Relaxed structures from a DFT study of a regular O atom near the interface of amorphous Al2O3 on amorphous InGaZn4O7

They can include metastable forms and reference structures, such as a clean host or a free molecule. Learned potentials proposed many of the starting structures, and made any amorphous part.

A reaction's end (Al52Ga11HIn11O155Zn44, charge +1), relaxed in r2SCAN:
274
Lattice="11 0 0 0 11 0 0 0 25.5228" pbc="T T T"
O 2.185 0.317 0.018
Al 3.625 1.35 0.045
Zn 3.573 4.389 0.042
Zn 0.558 1.327 0.183
O 5.523 3.89 0.167
O 8.566 7.753 0.186
Al 10.684 4.58 0.347
Zn 2.28 6.943 0.342
Zn 10.528 7.903 0.414
Zn 5.094 8.639 0.381
Ga 6.654 0.502 0.508
O 7.01 9.731 0.591
In 7.56 5.821 0.654
O 3.213 8.83 0.789
Zn 8.624 2.317 1.411
O 2.996 5.593 1.447
O 6.021 7.201 1.441
O 3.965 1.874 1.704
O 10.427 1.565 1.827
O 6.886 1.363 2.122
O 7.762 3.994 2.062
O 10.846 4.477 2.142
O 0.869 7.608 2.086
In 7.751 8.459 2.131
In 5.709 3.19 2.255
Zn 4.471 6.509 2.379
Zn 1.348 5.71 2.567
O 8.703 6.616 2.606
Zn 2.368 8.882 2.614
Zn 10.698 10.902 2.768
Ga 3.061 0.952 3.038
O 9.541 9.368 2.986
O 1.671 10.679 3.032
Zn 0.331 2.784 3.162
O 4.884 4.865 3.32
Zn 10.483 7.672 3.497
In 8.938 4.814 3.642
O 3.802 7.896 3.62
O 6.967 9.585 3.684
Zn 6.317 0.6 3.838
O 2.157 2.42 3.807
O 4.398 10.963 3.818
O 5.483 2.48 4.361
O 1.931 5.471 4.446
Zn 5.267 8.94 4.433
In 3.412 3.857 4.632
Ga 8.669 10.035 4.63
O 10.202 3.385 4.708
O 10.298 0.184 4.793
Zn 5.762 5.727 4.836
O 0.969 8.404 4.825
O 9.948 6.352 5.06
Zn 2.637 7.288 5.081
Zn 1.091 10.369 5.073
O 7.576 4.995 5.31
O 7.67 0.444 5.393
O 6.378 7.376 5.554
Zn 4.293 0.493 5.694
In 0.366 4.838 5.759
Zn 9.451 1.577 5.941
Ga 8.166 6.903 5.871
O 8.94 8.69 5.885
In 6.439 3.157 6.125
O 4.626 4.66 6.069
O 2.437 0.223 6.179
O 5.033 9.71 6.213
In 10.824 8.004 6.557
O 1.803 3.581 6.67
O 3.291 7.668 6.855
Zn 6.627 10.727 6.905
O 5.411 1.398 7.038
Zn 1.521 1.643 7.003
O 8.234 2.527 7.156
Zn 5.373 8.088 7.241
O 0.535 6.188 7.439
Zn 2.867 9.577 7.398
O 10.715 1.473 7.604
O 0.852 9.419 7.591
O 8.639 6.841 7.745
Zn 4.597 5.064 7.959
O 6.143 3.914 8.133
Zn 2.3 6.798 8.238
Zn 7.292 5.433 8.336
O 6.742 9.52 8.421
Ga 1.931 3.815 8.531
O 5.661 6.655 8.534
Zn 4.232 1.187 8.579
Zn 9.716 2.889 8.564
Zn 0.095 10.839 8.638
Zn 6.992 2.281 8.755
O 2.55 2.11 8.891
O 3.872 10.294 8.924
Zn 10.223 5.746 8.952
O 3.069 5.11 9.133
In 8.402 8.512 9.117
O 0.319 4.01 9.388
O 8.681 4.592 9.387
O 9.527 10.159 9.666
O 5.698 1.38 9.933
O 2.409 7.696 9.884
O 8.561 2.083 10.056
Zn 5.701 10.211 10.067
H 7.758 6.285 10.272
Zn 5.38 7.219 10.332
O 10.403 7.179 10.262
O 1.18 10.973 10.272
O 7.558 7.179 10.606
In 2.854 9.609 10.686
Ga 8.569 0.394 10.791
In 2.158 1.692 10.999
Ga 1.079 7.274 11.049
Ga 8.387 3.699 11.122
O 4.782 8.813 11.222
Zn 3.441 5.09 11.256
O 7.213 10.329 11.303
Ga 5.408 2.47 11.386
O 6.573 3.921 11.359
Zn 0.384 4.402 11.378
Zn 10.8 10.025 11.432
O 3.702 3.175 11.491
O 3.51 0.302 11.813
O 9.589 4.965 11.845
O 4.929 6.138 11.935
Zn 9.123 7.009 11.914
O 1.677 5.768 12.029
O 1.198 8.82 12.032
O 0.725 2.678 12.148
O 9.771 0.469 12.157
O 9.439 8.738 12.694
Zn 6.447 5.313 12.803
O 8.45 2.67 12.877
Zn 4.751 7.851 12.982
Zn 7.739 9.624 13.023
O 5.646 1.624 13.119
Ga 10.185 2.005 13.135
Al 4.135 0.527 13.419
O 8.01 6.25 13.614
Zn 0.065 8.618 13.713
Zn 9.631 5.233 13.828
O 3.009 7.528 13.86
Al 1.985 6.073 14.02
Ga 7.111 2.426 14.114
Zn 1.581 2.683 14.148
Zn 4.314 3.261 14.083
O 6.362 8.338 14.095
O 2.725 4.43 14.204
O 0.19 6.68 14.186
O 3.203 1.659 14.284
O 6.186 4.08 14.339
O 4.246 9.975 14.331
O 0.226 1.22 14.378
O 10.523 3.7 14.395
O 7.214 10.665 14.599
Al 2.885 8.905 14.947
O 1.278 9.635 14.852
Al 7.581 7.33 14.987
Al 5.804 9.773 15.26
Al 0.381 0.004 15.556
O 7.813 1.905 15.756
O 9.083 7.806 15.842
O 1.772 5.997 15.942
O 9.723 10.415 15.941
Al 8.147 0.196 15.972
O 4.333 5.704 16.001
Al 0.138 6.729 16.023
Al 10.761 3.769 16.12
Al 2.94 4.46 16.134
Al 5.888 4.783 16.067
O 1.495 3.251 16.248
O 4.589 3.254 16.154
O 6.809 6.383 16.227
O 5.33 0.16 16.553
O 10.088 5.408 16.566
O 3.208 8.394 16.592
O 6.419 8.911 16.694
O 7.39 4.159 16.988
Al 9.742 8.97 16.974
O 0.892 0.547 17.066
Al 4.836 1.787 17.103
O 0.342 8.194 17.061
O 9.849 2.861 17.251
Al 3.536 6.5 17.423
Al 1.619 2.002 17.533
Al 7.957 2.53 17.533
Al 8.55 5.365 17.546
O 7.749 0.045 17.719
Al 6.434 7.465 17.799
Al 1.932 8.648 17.826
O 3.286 1.535 17.936
O 3.053 4.743 17.92
Al 6.096 10.258 17.979
O 6.162 2.334 18.202
O 5.045 6.545 18.438
O 7.796 6.609 18.566
O 2.434 7.2 18.632
O 9.477 9.438 18.67
O 2.222 10.038 18.831
O 1.095 2.948 18.924
O 8.778 1.916 19.115
Al 10.198 3.077 19.111
O 9.183 4.585 19.097
O 5.977 8.823 19.069
Al 8.947 0.153 19.247
Al 3.334 0.342 19.248
O 5.095 0.136 19.325
Al 2.507 4.191 19.478
Al 5.746 3.099 19.719
O 3.944 3.114 20.098
O 6.465 4.692 20.059
O 1.138 5.299 20.075
Al 5.201 5.93 20.089
O 0.73 8.412 20.145
Al 10.003 8.508 20.066
Al 8.191 5.627 20.157
O 10.679 0.258 20.263
Al 2.025 6.965 20.338
Al 1.187 10.145 20.418
O 9.341 6.997 20.475
O 3.575 5.586 20.641
Al 5.041 8.649 20.57
O 7.757 10.804 20.558
O 2.453 0.424 20.788
Al 6.107 0.348 20.863
O 10.535 3.033 20.951
O 3.31 8.345 20.982
O 5.905 2.071 21.149
O 5.86 7.164 21.192
Al 0.574 4.365 21.428
Al 10.747 1.431 21.674
O 9.526 9.191 21.653
O 5.302 9.988 21.666
Al 4.255 2.635 21.844
O 8.374 5.549 22.033
O 2.191 3.763 22.054
O 1.834 6.645 22.147
Al 9.032 7.298 22.198
Al 8.404 10.485 22.232
O 0.959 10.066 22.36
O 9.237 1.127 22.527
Al 3.289 5.341 22.512
Al 2.356 0.318 22.58
O 3.963 1.152 22.777
O 4.716 4.087 22.815
Al 2.973 8.078 22.753
O 1.07 1.612 22.946
O 6.84 0.324 23.004
O 10.793 4.815 22.973
O 7.636 7.938 23.016
Al 5.975 7.225 23.086
O 4.212 6.837 23.168
Al 8.961 4.579 23.343
O 10.436 7.497 23.293
O 7.556 3.381 23.4
Al 10.619 9.317 23.374
Al 5.074 10.571 23.391
O 3.261 9.852 23.501
Al 7.903 1.662 23.552
Al 0.819 6.358 23.662
Al 1.647 3.264 23.777
O 8.966 9.95 23.905
Al 6.043 4.218 23.995
O 2.287 5.097 24.1
O 5.761 8.873 24.104
O 6.532 5.884 24.215
O 1.937 7.871 24.234
Al 7.705 8.89 24.562
O 3.022 2.736 24.764
Al 2.126 9.571 25.022
O 5.055 0.415 25.093
O 0.396 3.159 25.111
O 9.075 4.735 25.13
O 0.3 9.553 25.092
O 8.026 1.48 25.28
O 0.352 6.144 25.436

A reaction's end (Al52Ga11HIn11O155Zn44, charge +1), relaxed in r2SCAN:
274
Lattice="11 0 0 0 11 0 0 0 25.5228" pbc="T T T"
O 2.19 0.319 0.013
Al 3.628 1.354 0.043
Zn 3.576 4.391 0.042
Zn 0.558 1.325 0.163
O 5.524 3.891 0.166
O 8.566 7.757 0.183
Al 10.682 4.58 0.345
Zn 2.282 6.942 0.338
Zn 10.527 7.906 0.411
Zn 5.096 8.642 0.38
Ga 6.656 0.505 0.507
O 7.009 9.734 0.59
In 7.563 5.829 0.651
O 3.215 8.831 0.785
Zn 8.629 2.317 1.401
O 3 5.596 1.445
O 6.022 7.208 1.443
O 3.971 1.88 1.703
O 10.432 1.565 1.81
O 7.766 3.996 2.047
O 6.894 1.367 2.118
O 10.845 4.475 2.141
O 0.875 7.608 2.079
In 7.749 8.468 2.13
In 5.719 3.195 2.255
Zn 4.474 6.513 2.379
Zn 1.348 5.71 2.558
O 8.696 6.619 2.598
Zn 2.374 8.879 2.608
Zn 10.706 10.895 2.736
Ga 3.07 0.953 3.034
O 9.546 9.369 2.961
O 1.682 10.68 3.014
Zn 0.331 2.772 3.154
O 4.882 4.867 3.319
Zn 10.48 7.674 3.483
In 8.938 4.811 3.626
O 3.813 7.906 3.618
O 6.981 9.614 3.686
Zn 6.332 0.622 3.848
O 2.16 2.416 3.807
O 4.411 10.981 3.825
O 5.527 2.495 4.367
O 1.934 5.468 4.436
Zn 5.28 8.951 4.433
In 3.416 3.857 4.622
Ga 8.684 10.051 4.617
O 10.191 3.366 4.698
O 10.31 0.188 4.757
Zn 5.748 5.732 4.843
O 0.965 8.407 4.807
O 9.953 6.338 5.034
Zn 1.098 10.37 5.041
Zn 2.632 7.292 5.068
O 7.571 4.993 5.285
O 7.705 0.476 5.408
O 6.378 7.377 5.553
Zn 4.313 0.504 5.705
In 0.363 4.828 5.734
Ga 8.169 6.9 5.847
O 8.949 8.682 5.84
Zn 9.454 1.594 5.913
In 6.467 3.189 6.141
O 4.611 4.655 6.073
O 2.451 0.189 6.165
O 5.079 9.738 6.205
In 10.819 7.995 6.537
O 1.772 3.558 6.66
O 3.283 7.687 6.832
Zn 6.658 10.757 6.922
O 5.426 1.434 7.043
Zn 1.552 1.617 6.988
O 8.298 2.585 7.218
Zn 5.356 8.129 7.245
O 0.554 6.177 7.409
Zn 2.864 9.578 7.405
O 10.745 1.351 7.546
O 0.869 9.348 7.618
O 8.667 6.836 7.712
Zn 4.556 5.068 7.963
O 6.174 3.993 8.124
Zn 2.312 6.827 8.235
Zn 7.184 5.617 8.351
O 6.764 9.554 8.43
Ga 1.875 3.811 8.516
O 5.542 6.707 8.53
Zn 4.232 1.204 8.582
Zn 9.819 2.714 8.558
Zn 0.115 10.763 8.646
Zn 6.991 2.372 8.79
O 2.52 2.115 8.886
Zn 10.228 5.778 8.883
O 3.876 10.311 8.919
O 3.01 5.095 9.129
In 8.38 8.497 9.181
O 0.202 3.991 9.318
O 8.522 4.847 9.597
O 9.516 10.172 9.674
O 5.702 1.417 9.92
O 2.398 7.694 9.893
O 8.605 2.162 10.06
H 8.279 5.666 10.12
Zn 5.72 10.22 10.069
O 10.413 7.126 10.277
O 1.2 10.949 10.269
Zn 5.577 7.225 10.406
O 7.574 7.148 10.525
In 2.88 9.589 10.688
Ga 8.591 0.431 10.788
In 2.155 1.675 11.003
Ga 1.074 7.266 11.061
Zn 3.45 5.098 11.243
O 4.811 8.822 11.225
Ga 8.366 3.641 11.263
O 7.19 10.457 11.343
Ga 5.378 2.441 11.413
O 6.556 3.874 11.419
Zn 0.369 4.405 11.367
Zn 10.804 10.01 11.432
O 3.684 3.172 11.483
O 3.519 0.3 11.816
O 9.588 4.91 11.889
O 4.93 6.132 11.949
Zn 8.994 7.027 11.867
O 1.675 5.751 12.029
O 1.197 8.811 12.045
O 9.825 0.501 12.118
O 0.73 2.687 12.138
O 9.422 8.744 12.679
Zn 6.437 5.31 12.821
O 8.435 2.595 12.922
Zn 4.746 7.854 12.975
Zn 7.724 9.638 13.011
O 5.619 1.614 13.152
Ga 10.202 2.008 13.152
Al 4.116 0.516 13.434
O 8.008 6.251 13.616
Zn 0.04 8.609 13.709
Zn 9.667 5.279 13.836
O 3.011 7.522 13.861
Al 1.993 6.066 14.021
Zn 4.313 3.249 14.098
O 6.363 8.348 14.092
Ga 7.085 2.397 14.152
Zn 1.582 2.693 14.15
O 2.729 4.425 14.213
O 0.2 6.678 14.2
O 3.186 1.652 14.296
O 4.237 9.969 14.342
O 0.24 1.216 14.386
O 10.513 3.697 14.397
O 6.19 4.069 14.358
O 7.212 10.674 14.607
O 1.265 9.619 14.856
Al 7.578 7.335 14.985
Al 2.877 8.895 14.95
Al 5.802 9.774 15.261
Al 0.385 10.996 15.561
O 7.806 1.898 15.786
O 9.079 7.812 15.841
O 9.723 10.418 15.95
Al 8.143 0.189 15.988
O 4.336 5.698 16.006
O 1.785 5.997 15.951
Al 0.155 6.725 16.037
Al 10.757 3.765 16.121
Al 2.945 4.453 16.143
Al 5.892 4.784 16.074
O 4.585 3.248 16.163
O 6.812 6.385 16.226
O 1.492 3.253 16.255
O 5.328 0.16 16.559
O 10.092 5.41 16.567
O 3.204 8.39 16.596
O 6.411 8.909 16.695
O 7.39 4.163 16.999
Al 9.742 8.968 16.978
O 0.897 0.542 17.071
Al 4.835 1.785 17.115
O 0.342 8.19 17.072
O 9.849 2.862 17.257
Al 3.533 6.499 17.423
Al 1.618 2 17.537
Al 7.956 2.536 17.545
Al 8.553 5.368 17.548
O 7.745 0.029 17.733
Al 6.432 7.463 17.798
Al 1.933 8.647 17.833
O 3.284 1.536 17.945
O 3.055 4.74 17.926
Al 6.091 10.253 17.983
O 6.163 2.335 18.211
O 5.044 6.542 18.437
O 7.797 6.611 18.568
O 2.435 7.198 18.636
O 9.482 9.435 18.674
O 2.224 10.037 18.837
O 1.095 2.945 18.93
O 8.778 1.913 19.119
Al 10.199 3.076 19.115
O 9.183 4.585 19.1
O 5.973 8.82 19.07
O 5.094 0.136 19.329
Al 8.946 0.149 19.25
Al 3.334 0.343 19.254
Al 2.507 4.189 19.483
Al 5.745 3.101 19.726
O 3.944 3.114 20.104
O 6.465 4.694 20.064
O 1.139 5.299 20.076
Al 5.2 5.931 20.09
O 0.733 8.412 20.149
Al 10.006 8.507 20.069
Al 8.191 5.628 20.159
O 10.68 0.257 20.266
Al 2.026 6.964 20.341
Al 1.187 10.145 20.422
O 9.344 6.996 20.477
O 3.575 5.586 20.644
Al 5.039 8.649 20.572
O 7.756 10.801 20.562
O 2.452 0.426 20.793
Al 6.107 0.348 20.865
O 10.534 3.034 20.955
O 3.309 8.345 20.984
O 5.906 2.071 21.155
O 5.859 7.165 21.194
Al 0.573 4.367 21.429
Al 10.747 1.431 21.675
O 9.529 9.191 21.655
O 5.3 9.988 21.667
Al 4.256 2.636 21.849
O 8.371 5.553 22.035
O 2.189 3.764 22.055
O 1.833 6.645 22.149
Al 9.031 7.3 22.2
Al 8.405 10.483 22.233
O 0.96 10.067 22.364
O 9.236 1.128 22.526
Al 3.289 5.343 22.513
Al 2.356 0.319 22.584
O 3.963 1.153 22.782
O 4.715 4.089 22.817
Al 2.972 8.079 22.754
O 6.839 0.324 23.004
O 1.068 1.612 22.951
O 10.792 4.819 22.972
O 7.635 7.943 23.014
Al 5.975 7.228 23.086
O 4.211 6.839 23.17
Al 8.962 4.58 23.341
O 10.434 7.499 23.296
O 7.556 3.383 23.398
Al 10.619 9.319 23.375
Al 5.074 10.571 23.392
Al 7.901 1.664 23.547
O 3.262 9.852 23.501
Al 0.817 6.359 23.662
Al 1.648 3.268 23.778
O 8.967 9.952 23.906
Al 6.045 4.222 23.995
O 2.287 5.099 24.101
O 5.761 8.874 24.103
O 6.531 5.887 24.216
O 1.934 7.874 24.233
Al 7.704 8.893 24.561
O 3.022 2.74 24.765
Al 2.127 9.573 25.021
O 5.056 0.417 25.093
O 0.395 3.163 25.108
O 9.075 4.738 25.127
O 0.301 9.559 25.094
O 8.026 1.481 25.274
O 0.351 6.145 25.436

A reaction's end (Al52Ga11HIn11O155Zn44, charge +1), relaxed in r2SCAN:
274
Lattice="11 0 0 0 11 0 0 0 25.5228" pbc="T T T"
Al 3.629 1.359 0.035
Zn 3.577 4.396 0.044
Zn 0.556 1.327 0.175
O 5.529 3.899 0.174
O 8.563 7.755 0.172
Al 10.688 4.582 0.356
Zn 2.263 6.957 0.363
Zn 10.518 7.901 0.422
Zn 5.094 8.637 0.382
Ga 6.65 0.502 0.513
O 7.007 9.732 0.59
In 7.561 5.814 0.657
O 3.216 8.841 0.789
Zn 8.624 2.306 1.415
O 3.003 5.598 1.442
O 6.015 7.195 1.433
O 3.968 1.881 1.694
O 10.432 1.555 1.821
O 6.882 1.359 2.126
O 7.767 3.978 2.058
O 0.889 7.594 2.093
In 7.749 8.444 2.117
O 10.863 4.47 2.152
In 5.711 3.192 2.272
Zn 4.474 6.505 2.381
Zn 1.378 5.693 2.586
O 8.704 6.597 2.561
Zn 2.374 8.885 2.611
Zn 10.693 10.883 2.751
Ga 3.064 0.959 3.026
O 9.544 9.344 2.961
O 1.675 10.681 3.015
Zn 0.353 2.758 3.155
O 4.876 4.867 3.335
Zn 10.493 7.656 3.498
In 8.98 4.806 3.607
O 3.809 7.904 3.616
O 6.959 9.548 3.675
Zn 6.32 0.599 3.842
O 2.176 2.421 3.809
O 4.396 10.982 3.82
O 5.493 2.485 4.384
Zn 5.241 8.979 4.428
O 1.979 5.458 4.455
Ga 8.665 9.992 4.61
O 10.213 3.338 4.704
In 3.446 3.829 4.699
O 10.305 0.142 4.774
Zn 5.754 5.755 4.822
O 0.965 8.397 4.836
O 9.99 6.301 5.013
Zn 1.103 10.359 5.044
Zn 2.635 7.295 5.072
O 7.589 5.005 5.227
O 7.692 0.429 5.342
Zn 4.297 0.563 5.701
In 0.402 4.787 5.734
O 6.348 7.348 5.666
O 8.923 8.626 5.838
Zn 9.457 1.567 5.871
Ga 8.146 6.822 5.892
In 6.506 3.225 6.134
O 4.727 4.625 6.103
O 2.435 0.191 6.183
O 5.073 9.806 6.179
In 10.788 7.944 6.547
O 1.879 3.549 6.634
O 3.317 7.724 6.827
Zn 6.664 10.805 6.898
Zn 1.561 1.636 7.029
O 5.429 1.475 7.06
O 8.219 2.433 7.131
Zn 5.359 8.212 7.239
O 0.579 6.142 7.386
Zn 2.821 9.584 7.391
O 10.734 1.42 7.563
O 8.734 6.774 7.694
O 0.833 9.307 7.654
Zn 4.824 5.12 7.972
O 6.415 4.13 8.187
Zn 2.301 6.792 8.153
O 6.75 9.52 8.366
Zn 9.744 2.736 8.54
Ga 2.14 3.827 8.505
Zn 4.3 1.095 8.615
Zn 0.049 10.78 8.586
O 2.622 2.062 8.831
Zn 6.992 2.331 8.752
O 5.387 6.948 8.778
O 3.214 5.202 8.932
Zn 7.593 5.478 8.856
O 3.86 10.216 8.947
Zn 10.425 5.626 8.953
In 8.393 8.432 9.046
O 9.02 4.323 9.376
H 6.208 7.051 9.354
O 0.599 3.991 9.466
O 9.465 10.104 9.614
O 5.732 1.409 9.926
O 2.44 7.602 9.911
O 8.544 1.974 10.079
Zn 5.651 9.928 10.052
O 7.539 6.946 10.225
O 10.468 7.105 10.204
O 1.103 10.965 10.239
Zn 4.273 6.972 10.422
Ga 8.445 0.282 10.748
In 2.761 9.643 10.716
In 2.104 1.7 10.907
Ga 8.45 3.606 11.138
Ga 1.07 7.201 11.081
O 4.604 8.733 11.279
Zn 10.686 9.879 11.302
O 7.092 10.251 11.307
Ga 5.408 2.466 11.374
O 3.677 3.113 11.411
O 6.63 3.885 11.361
Zn 0.362 4.366 11.392
Zn 8.924 6.91 11.649
O 3.436 0.328 11.8
O 9.566 4.946 11.845
O 1.145 8.796 11.985
O 9.652 0.281 12.147
O 0.654 2.596 12.119
Zn 3.369 4.824 12.139
O 4.824 6.059 12.081
O 1.589 5.754 12.157
O 9.356 8.599 12.563
Zn 6.482 5.309 12.748
O 8.507 2.637 12.915
Ga 10.162 1.804 13.013
Zn 4.75 7.838 13.037
Zn 7.722 9.568 13.012
O 5.608 1.645 13.141
Al 4.065 0.548 13.399
O 7.979 6.246 13.611
Zn 10.959 8.646 13.657
Zn 9.653 5.309 13.793
O 2.96 7.548 13.882
Ga 7.128 2.423 14.121
Zn 1.485 2.74 14.145
O 2.787 4.483 14.136
Al 1.9 6.123 14.092
O 6.336 8.35 14.112
Zn 4.36 3.161 14.222
O 3.111 1.688 14.251
O 0.16 6.788 14.25
O 4.209 10.015 14.336
O 0.097 1.301 14.44
O 10.731 3.928 14.418
O 6.194 4.072 14.351
O 7.212 10.664 14.591
O 1.217 9.682 14.777
Al 2.827 8.95 14.93
Al 7.564 7.332 14.978
Al 5.777 9.799 15.257
Al 0.349 0.029 15.547
O 7.805 1.909 15.777
O 9.039 7.851 15.851
Al 8.119 0.196 15.983
O 4.325 5.715 16.018
O 1.733 5.958 15.954
O 9.706 10.44 15.96
Al 10.826 3.878 16.145
Al 5.905 4.816 16.067
Al 0.122 6.776 16.058
O 4.59 3.265 16.203
Al 2.96 4.471 16.172
O 6.789 6.414 16.235
O 1.55 3.263 16.255
O 5.336 0.194 16.554
O 10.096 5.479 16.65
O 3.157 8.427 16.575
O 6.348 8.924 16.701
O 0.929 0.547 17.041
O 7.402 4.191 16.983
Al 9.719 8.996 16.985
O 0.331 8.242 17.068
Al 4.858 1.798 17.158
O 9.88 2.935 17.231
Al 3.543 6.521 17.449
Al 1.635 2.005 17.53
Al 7.989 2.573 17.519
Al 8.559 5.381 17.584
O 7.738 0.009 17.728
Al 6.431 7.484 17.806
Al 1.92 8.681 17.837
O 3.061 4.77 17.947
O 3.296 1.548 17.96
Al 6.082 10.261 17.984
O 6.195 2.36 18.224
O 5.044 6.567 18.454
O 7.787 6.623 18.585
O 2.427 7.226 18.633
O 9.48 9.441 18.686
O 1.106 2.955 18.92
O 2.221 10.059 18.851
O 8.818 1.906 19.063
Al 10.216 3.09 19.103
O 9.161 4.577 19.126
O 5.983 8.838 19.087
Al 8.945 0.15 19.244
O 5.098 0.158 19.328
Al 3.334 0.359 19.272
Al 2.515 4.2 19.501
Al 5.758 3.113 19.741
O 3.954 3.121 20.109
O 6.463 4.707 20.078
O 1.135 5.309 20.076
Al 5.199 5.942 20.102
Al 10.006 8.511 20.078
Al 8.184 5.637 20.181
O 0.734 8.423 20.156
O 10.682 0.263 20.274
Al 2.022 6.978 20.343
Al 1.186 10.157 20.437
O 9.349 6.997 20.486
O 3.572 5.592 20.645
Al 5.043 8.655 20.581
O 7.764 10.825 20.564
O 2.452 0.437 20.809
Al 6.113 0.357 20.87
O 10.54 3.039 20.945
O 3.312 8.349 20.988
O 5.913 2.08 21.165
O 5.861 7.172 21.202
Al 0.57 4.376 21.43
Al 10.748 1.441 21.678
O 9.527 9.197 21.66
O 5.298 10 21.666
Al 4.258 2.64 21.856
O 2.189 3.772 22.049
O 8.371 5.56 22.048
O 1.832 6.652 22.151
Al 9.034 7.307 22.209
Al 8.411 10.495 22.237
O 0.958 10.075 22.377
O 9.239 1.14 22.532
Al 3.287 5.347 22.518
Al 2.354 0.328 22.6
O 3.966 1.159 22.789
O 4.716 4.095 22.82
Al 2.975 8.082 22.76
O 6.843 0.327 23.006
O 1.067 1.624 22.953
O 10.791 4.819 22.976
O 7.634 7.952 23.013
Al 5.976 7.23 23.094
O 4.212 6.839 23.172
O 10.438 7.504 23.301
O 7.555 3.386 23.405
Al 8.961 4.583 23.352
Al 10.62 9.323 23.389
Al 5.075 10.573 23.395
O 3.263 9.854 23.502
Al 7.902 1.667 23.558
Al 0.821 6.363 23.669
Al 1.645 3.275 23.78
O 8.97 9.96 23.91
Al 6.043 4.225 24.001
O 2.282 5.101 24.099
O 5.758 8.877 24.102
O 6.536 5.889 24.215
O 1.938 7.875 24.24
Al 7.704 8.899 24.561
O 3.027 2.748 24.758
Al 2.128 9.575 25.024
O 5.056 0.418 25.092
O 0.401 3.165 25.118
O 9.079 4.733 25.137
O 0.301 9.553 25.108
O 8.023 1.478 25.283
O 0.348 6.148 25.441
O 2.187 0.326 25.519
